Relaxed point defects in AlTiN2 (R-3m)

Each is one defect in a periodic cell, named by the atoms that it adds and removes. Nearby atoms may have rearranged, and its site needn't be the most stable one. Unless it was free, the lattice is the bulk crystal's, which may come from another functional.

In in place of one Al atom (Al24InN50Ti25), relaxed in r2SCAN:
100
Lattice="-7.2647 -4.1943 4.8772 0 8.3885 4.8772 -7.2647 4.1943 -4.8772" pbc="T T T"
Ti -8.733 3.346 -2.418
Ti -5.796 3.346 -2.418
Ti -7.265 5.89 -2.418
N -11.621 1.679 -1.129
N -8.716 1.677 -1.13
N -5.813 1.677 -1.13
N -2.908 1.679 -1.129
N -10.171 4.196 -1.13
N -7.265 4.194 -1.127
N -4.359 4.196 -1.13
N -8.719 6.71 -1.13
N -5.81 6.71 -1.13
N -7.265 9.225 -1.129
Al -11.579 0 0
Al -8.714 0 0
Al -5.816 0 0
Al -2.95 0 0
In 0 0 0
Al -10.167 2.519 0.006
Al -7.265 2.52 0.003
Al -4.362 2.519 0.006
Al -1.475 2.555 0
Al -8.714 5.031 0.003
Al -5.815 5.031 0.003
Al -2.908 5.036 0
Al -7.265 7.545 0.006
Al -4.357 7.546 0
Al -5.79 10.028 0
N -10.156 0.842 1.132
N -4.374 0.842 1.132
N -7.265 0.851 1.122
N -11.613 3.367 1.132
N -8.714 3.358 1.129
N -5.816 3.358 1.129
N -2.916 3.367 1.132
N -10.16 5.866 1.122
N -7.265 5.867 1.129
N -4.369 5.866 1.122
N -8.722 8.374 1.132
N -5.807 8.374 1.132
N -12.974 0.898 1.197
N -1.555 0.898 1.197
N -7.265 10.787 1.197
Ti -10.171 -0.839 2.439
Ti -7.265 -0.803 2.421
Ti -4.359 -0.839 2.439
Ti -8.712 1.687 2.439
Ti -5.817 1.687 2.439
Ti -13.077 4.194 2.439
Ti -10.16 4.194 2.439
Ti -7.265 4.194 2.439
Ti -4.369 4.194 2.439
Ti -1.453 4.194 2.439
Ti -11.592 6.693 2.421
Ti -8.712 6.702 2.439
Ti -5.817 6.702 2.439
Ti -2.937 6.693 2.421
Ti -10.171 9.228 2.439
Ti -4.359 9.228 2.439
Ti -11.592 1.696 2.457
Ti -2.937 1.696 2.457
Ti -7.265 9.191 2.457
N -7.265 -2.399 3.68
N -8.722 0.015 3.745
N -5.807 0.015 3.745
N -7.265 2.521 3.748
N -11.613 5.022 3.745
N -8.714 5.031 3.748
N -5.816 5.031 3.748
N -2.916 5.022 3.745
N -12.974 7.491 3.68
N -10.156 7.546 3.745
N -4.374 7.546 3.745
N -1.555 7.491 3.68
N -10.16 2.522 3.755
N -4.369 2.522 3.755
N -7.265 7.538 3.755
Al -5.79 -1.639 4.877
Al -7.265 0.843 4.872
Al -4.357 0.842 4.877
Al -8.714 3.357 4.875
Al -5.815 3.357 4.875
Al -2.908 3.352 4.877
Al -1.475 5.834 4.877
Al -10.167 5.87 4.872
Al -7.265 5.868 4.875
Al -4.362 5.87 4.872
N -7.265 -0.836 6.007
N -8.719 1.678 6.007
N -5.81 1.678 6.007
N -10.171 4.192 6.007
N -7.265 4.194 6.004
N -4.359 4.192 6.007
N -11.621 6.71 6.007
N -8.716 6.712 6.007
N -5.813 6.712 6.007
N -2.908 6.71 6.007
Ti -7.265 2.498 7.296
Ti -8.733 5.042 7.296
Ti -5.796 5.042 7.296
